Relaxed surfaces of TiIr (Cmmm)

Miller indices refer to the conventional cell with roughly a = 5.9 Å, b = 6.9 Å, c = 2.9 Å. A slab's termination, or an adsorbate's site, needn't be the most stable one. Unless it was free, the lattice is the bulk crystal's, which may come from another functional.

A (110) slab (4 Ir and 4 Ti atoms), relaxed in r2SCAN:
8
Lattice="2.9222 0 0 0 4.5303 0 0 0 21.5999" pbc="T T F"
Ti 0 3.16 7.362
Ir 1.461 0.881 7.627
Ir 1.461 3.132 9.572
Ti 0 0.915 9.695
Ti 0 3.615 11.905
Ir 1.461 1.398 12.028
Ir 1.461 3.65 13.973
Ti 0 1.37 14.238

A (110) slab with F added as an adsorbate (1 F, 16 Ir and 16 Ti atoms), relaxed in r2SCAN with the first 16 atoms held:
33
Lattice="5.8444 4.5303 0 -5.8444 4.5303 0 0 0 21.5999" pbc="T T F"
Ti -2.922 3.16 6.112
Ti 0 3.16 6.112
Ti 2.922 3.16 6.112
Ti 0 7.691 6.112
Ir -4.383 5.411 6.377
Ir -1.461 5.411 6.377
Ir 1.461 5.411 6.377
Ir 4.383 5.411 6.377
Ir -1.461 3.132 8.322
Ir 1.461 3.132 8.322
Ir -1.461 7.663 8.322
Ir 1.461 7.663 8.322
Ti 0 0.915 8.445
Ti -2.922 5.446 8.445
Ti 0 5.446 8.445
Ti 2.922 5.446 8.445
Ti -0.011 3.558 10.641
Ti 2.935 3.558 10.641
Ti -2.926 3.599 10.652
Ir 1.461 5.885 10.707
Ti 0.006 8.13 10.652
Ir -1.45 1.361 10.766
Ir -1.472 5.891 10.767
Ir 1.462 1.378 10.85
Ir 1.462 3.72 12.647
Ir -4.383 3.538 12.667
Ir -1.455 3.636 12.709
Ir 4.379 3.636 12.708
Ti -0.03 5.881 12.936
Ti 2.953 5.881 12.935
Ti 0.047 1.374 13.149
Ti -2.968 5.904 13.148
F 1.46 1.296 14.568

A (110) slab with F added as an adsorbate (1 F, 16 Ir and 16 Ti atoms), relaxed in r2SCAN with the first 16 atoms held:
33
Lattice="5.8444 4.5303 0 -5.8444 4.5303 0 0 0 21.5999" pbc="T T F"
Ti -2.922 3.16 6.112
Ti 0 3.16 6.112
Ti 2.922 3.16 6.112
Ti 0 7.691 6.112
Ir -4.383 5.411 6.377
Ir -1.461 5.411 6.377
Ir 1.461 5.411 6.377
Ir 4.383 5.411 6.377
Ir -1.461 3.132 8.322
Ir 1.461 3.132 8.322
Ir -1.461 7.663 8.322
Ir 1.461 7.663 8.322
Ti 0 0.915 8.445
Ti -2.922 5.446 8.445
Ti 0 5.446 8.445
Ti 2.922 5.446 8.445
Ir -1.468 1.312 10.745
Ir 1.468 1.312 10.745
Ti -2.921 3.539 10.652
Ti 0 3.505 10.656
Ti 2.921 3.539 10.652
Ti 0 8.101 10.674
Ir -1.451 5.862 10.754
Ir 1.451 5.862 10.754
Ir -4.378 3.594 12.7
Ir -1.46 3.57 12.691
Ir 1.46 3.57 12.691
Ir 4.378 3.594 12.7
Ti -2.928 5.829 12.935
Ti 2.928 5.829 12.935
Ti 0 5.83 12.954
Ti 0 1.309 13.328
F 0 1.297 15.102

A (110) slab (8 Ir and 8 Ti atoms), relaxed in r2SCAN:
16
Lattice="5.391 0 0 -2.1233 4.9552 0 0 0 21.5936" pbc="T T F"
Ti 2.663 0.022 7.366
Ti 4.297 2.499 7.366
Ir 5.346 0.03 7.637
Ir 1.589 2.507 7.636
Ir 3.458 1.275 9.579
Ir -0.298 3.752 9.58
Ti 0.802 1.248 9.687
Ti 2.436 3.726 9.687
Ti -0.752 2.273 11.907
Ti 0.882 4.751 11.907
Ir 1.982 2.248 12.014
Ir -1.774 4.725 12.014
Ir 3.852 1.015 13.957
Ir 0.095 3.492 13.957
Ti 1.144 1.023 14.228
Ti 2.778 3.501 14.228

A (110) slab with F added as an adsorbate (1 F, 24 Ir and 24 Ti atoms), relaxed in r2SCAN with the first 24 atoms held:
49
Lattice="-7.5143 4.9552 0 -1.1444 -9.9104 0 0 0 21.5936" pbc="T T F"
Ti -2.239 -7.411 6.116
Ti -5.996 -4.934 6.116
Ti -0.605 -4.934 6.116
Ti -4.362 -2.456 6.116
Ti -2.728 0.022 6.116
Ti -6.485 2.499 6.116
Ir -3.313 -4.926 6.387
Ir -7.07 -2.448 6.386
Ir -1.679 -2.448 6.386
Ir -5.436 0.03 6.387
Ir -0.045 0.03 6.387
Ir -3.802 2.507 6.386
Ir -1.443 -6.159 8.33
Ir -5.201 -3.681 8.329
Ir -3.566 -1.203 8.33
Ir -7.324 1.275 8.329
Ir -1.933 1.275 8.329
Ir -5.689 3.752 8.33
Ti -4.099 -6.184 8.437
Ti -7.857 -3.707 8.437
Ti -2.466 -3.707 8.437
Ti -6.223 -1.229 8.437
Ti -0.832 -1.229 8.437
Ti -4.589 1.248 8.437
Ti -4.031 -2.667 10.645
Ti -7.842 -0.179 10.64
Ti -2.404 -0.2 10.645
Ti -6.192 2.323 10.64
Ti -1.932 -7.62 10.668
Ir -2.962 -5.157 10.75
Ti -5.683 -5.133 10.668
Ir -5.091 -0.198 10.682
Ir -7.209 4.754 10.75
Ir -4.577 -7.643 10.754
Ir -6.704 -2.693 10.754
Ir -1.298 -2.699 10.844
Ir -3.275 -1.395 12.645
Ir -6.869 0.975 12.632
Ir -1.09 -6.379 12.698
Ir -4.807 -3.931 12.702
Ir -1.548 1.012 12.702
Ir -5.348 3.514 12.698
Ti -5.915 -1.454 12.937
Ti -4.261 1.054 12.937
Ti -3.773 -6.371 12.972
Ti -7.556 -3.933 12.972
Ti -2.102 -3.873 13.151
Ti -0.535 -1.498 13.151
F -1.352 -2.663 14.571
